Relaxed surfaces of GaCo3 (Fm-3m)

Miller indices refer to the conventional cell with roughly a = 5.7 Å. A slab's termination, or an adsorbate's site, needn't be the most stable one. Unless it was free, the lattice is the bulk crystal's, which may come from another functional.

A (110) slab (15 Co and 5 Ga atoms, net moment 22.1 μB), relaxed in RPBE:
20
Lattice="4.0696 0 0 0 5.7553 0 0 0 22.1592" pbc="T T F"
Ga 0 0 6.788
Co 2.035 1.478 7.106
Co 0 2.878 7.114
Co 2.035 4.277 7.106
Co 2.035 0 8.969
Co 0 1.406 9.03
Co 0 4.35 9.03
Ga 2.035 2.878 9.119
Ga 0 0 11.08
Co 2.035 1.405 11.08
Co 0 2.878 11.08
Co 2.035 4.35 11.08
Ga 2.035 2.878 13.041
Co 0 1.406 13.129
Co 0 4.35 13.129
Co 2.035 0 13.19
Co 0 2.878 15.045
Co 2.035 1.478 15.053
Co 2.035 4.277 15.053
Ga 0 0 15.371

A (110) slab with H added as an adsorbate (30 Co, 10 Ga and 1 H atoms, net moment 43.6 μB), relaxed in RPBE with the first 24 atoms held:
41
Lattice="4.0696 5.7553 0 -4.0696 5.7553 0 0 0 22.1592" pbc="T T F"
Ga 0 0 5.538
Ga 0 5.755 5.538
Co 0 2.878 5.864
Co -2.035 4.277 5.856
Co 2.035 4.277 5.856
Co -2.035 7.233 5.856
Co 2.035 7.233 5.856
Co 0 8.633 5.864
Co -2.035 5.755 7.719
Co 2.035 5.755 7.719
Co 0 1.406 7.78
Co 0 4.35 7.78
Co 0 7.161 7.78
Co 0 10.105 7.78
Ga -2.035 2.878 7.869
Ga 2.035 2.878 7.869
Ga 0 0 9.83
Co 0 2.878 9.83
Co -2.035 4.35 9.83
Co 2.035 4.35 9.83
Ga 0 5.755 9.83
Co -2.035 7.161 9.83
Co 2.035 7.161 9.83
Co 0 8.633 9.83
Ga -2.03 2.878 11.791
Ga -2.033 8.633 11.787
Co 0.002 1.411 11.878
Co 0.002 4.344 11.878
Co 2.038 5.749 11.937
Co -2.031 5.761 11.937
Co -0.003 7.162 11.875
Co -0.003 10.103 11.876
Co -2.028 4.284 13.797
Co 2.043 4.26 13.82
Co 2.041 7.226 13.797
Co -2.027 7.25 13.82
Co 0.041 8.633 13.804
Co -0.02 2.877 13.858
Ga -4.065 5.75 14.104
Ga 0.004 5.761 14.104
H 1.5 2.877 14.766

A (110) slab with H added as an adsorbate (30 Co, 10 Ga and 1 H atoms, net moment 43.6 μB), relaxed in RPBE with the first 24 atoms held:
41
Lattice="4.0696 5.7553 0 -4.0696 5.7553 0 0 0 22.1592" pbc="T T F"
Ga 0 0 5.538
Ga 0 5.755 5.538
Co 0 2.878 5.864
Co -2.035 4.277 5.856
Co 2.035 4.277 5.856
Co -2.035 7.233 5.856
Co 2.035 7.233 5.856
Co 0 8.633 5.864
Co -2.035 5.755 7.719
Co 2.035 5.755 7.719
Co 0 1.406 7.78
Co 0 4.35 7.78
Co 0 7.161 7.78
Co 0 10.105 7.78
Ga -2.035 2.878 7.869
Ga 2.035 2.878 7.869
Ga 0 0 9.83
Co 0 2.878 9.83
Co -2.035 4.35 9.83
Co 2.035 4.35 9.83
Ga 0 5.755 9.83
Co -2.035 7.161 9.83
Co 2.035 7.161 9.83
Co 0 8.633 9.83
Ga -2.035 2.878 11.789
Ga 2.035 2.878 11.787
Co 0.003 1.412 11.881
Co 0.003 4.344 11.881
Co -2.035 5.752 11.925
Co 2.035 5.758 11.925
Co -0.003 7.167 11.881
Co -0.003 10.099 11.881
Co -0.008 2.878 13.847
Co -2.035 4.275 13.797
Co 2.035 4.282 13.806
Co -2.035 7.23 13.806
Co 2.035 7.235 13.797
Co 0.008 8.633 13.847
Ga 0 0 14.106
Ga 0 5.755 14.106
H 2.035 2.878 14.778

A (110) slab with Cl added as an adsorbate (1 Cl, 30 Co and 10 Ga atoms, net moment 43.7 μB), relaxed in RPBE with the first 24 atoms held:
41
Lattice="4.0696 5.7553 0 -4.0696 5.7553 0 0 0 22.1592" pbc="T T F"
Ga 0 0 5.538
Ga 0 5.755 5.538
Co 0 2.878 5.864
Co -2.035 4.277 5.856
Co 2.035 4.277 5.856
Co -2.035 7.233 5.856
Co 2.035 7.233 5.856
Co 0 8.633 5.864
Co -2.035 5.755 7.719
Co 2.035 5.755 7.719
Co 0 1.406 7.78
Co 0 4.35 7.78
Co 0 7.161 7.78
Co 0 10.105 7.78
Ga -2.035 2.878 7.869
Ga 2.035 2.878 7.869
Ga 0 0 9.83
Co 0 2.878 9.83
Co -2.035 4.35 9.83
Co 2.035 4.35 9.83
Ga 0 5.755 9.83
Co -2.035 7.161 9.83
Co 2.035 7.161 9.83
Co 0 8.633 9.83
Ga -2.026 2.878 11.778
Ga 2.03 2.878 11.808
Co 0.01 1.424 11.887
Co 0.01 4.331 11.887
Co 2.038 5.749 11.937
Co -2.031 5.761 11.937
Co -0.009 7.172 11.864
Co -0.009 10.094 11.864
Co -2.024 4.286 13.788
Co 2.058 4.271 13.845
Co -2.012 7.239 13.845
Co 2.046 7.225 13.788
Co 0.065 8.633 13.771
Co -0.054 2.878 13.889
Ga 0.007 5.779 14.051
Ga 0.007 11.487 14.051
Cl 1.511 2.878 15.685

A (110) slab with Cl added as an adsorbate (1 Cl, 30 Co and 10 Ga atoms, net moment 43.8 μB), relaxed in RPBE with the first 24 atoms held:
41
Lattice="4.0696 5.7553 0 -4.0696 5.7553 0 0 0 22.1592" pbc="T T F"
Ga 0 0 5.538
Ga 0 5.755 5.538
Co 0 2.878 5.864
Co -2.035 4.277 5.856
Co 2.035 4.277 5.856
Co -2.035 7.233 5.856
Co 2.035 7.233 5.856
Co 0 8.633 5.864
Co -2.035 5.755 7.719
Co 2.035 5.755 7.719
Co 0 1.406 7.78
Co 0 4.35 7.78
Co 0 7.161 7.78
Co 0 10.105 7.78
Ga -2.035 2.878 7.869
Ga 2.035 2.878 7.869
Ga 0 0 9.83
Co 0 2.878 9.83
Co -2.035 4.35 9.83
Co 2.035 4.35 9.83
Ga 0 5.755 9.83
Co -2.035 7.161 9.83
Co 2.035 7.161 9.83
Co 0 8.633 9.83
Ga -2.035 2.878 11.776
Ga 2.035 2.878 11.808
Co 0.012 1.42 11.88
Co 0.012 4.335 11.88
Co -2.035 5.748 11.928
Co 2.035 5.762 11.928
Co -0.012 7.176 11.88
Co -0.012 10.09 11.88
Co -0.041 2.878 13.835
Co -2.035 4.281 13.789
Co 2.035 4.286 13.833
Co -2.035 7.224 13.833
Co 2.035 7.229 13.789
Co 0.041 8.633 13.835
Ga 0 0 14.053
Ga 0 5.755 14.053
Cl 2.035 2.878 15.701

A (110) slab (30 Co and 10 Ga atoms, net moment 43.8 μB), relaxed in RPBE with the first 24 atoms held:
40
Lattice="4.0696 5.7553 0 -4.0696 5.7553 0 0 0 22.1592" pbc="T T F"
Ga 0 0 5.538
Ga 0 5.755 5.538
Co 0 2.878 5.864
Co -2.035 4.277 5.856
Co 2.035 4.277 5.856
Co -2.035 7.233 5.856
Co 2.035 7.233 5.856
Co 0 8.633 5.864
Co -2.035 5.755 7.719
Co 2.035 5.755 7.719
Co 0 1.406 7.78
Co 0 4.35 7.78
Co 0 7.161 7.78
Co 0 10.105 7.78
Ga -2.035 2.878 7.869
Ga 2.035 2.878 7.869
Ga 0 0 9.83
Co 0 2.878 9.83
Co -2.035 4.35 9.83
Co 2.035 4.35 9.83
Ga 0 5.755 9.83
Co -2.035 7.161 9.83
Co 2.035 7.161 9.83
Co 0 8.633 9.83
Ga -2.034 2.878 11.788
Ga 2.034 2.878 11.789
Co 0 1.403 11.879
Co 0 4.352 11.879
Co -2.035 5.756 11.939
Co 2.035 5.755 11.939
Co 0 7.159 11.881
Co 0 10.106 11.881
Co 0.006 2.878 13.795
Co -2.03 4.277 13.802
Co 2.04 4.279 13.801
Co -2.029 7.232 13.801
Co 2.039 7.233 13.802
Co 0.004 8.633 13.797
Ga -4.064 5.755 14.123
Ga 0.005 5.755 14.123
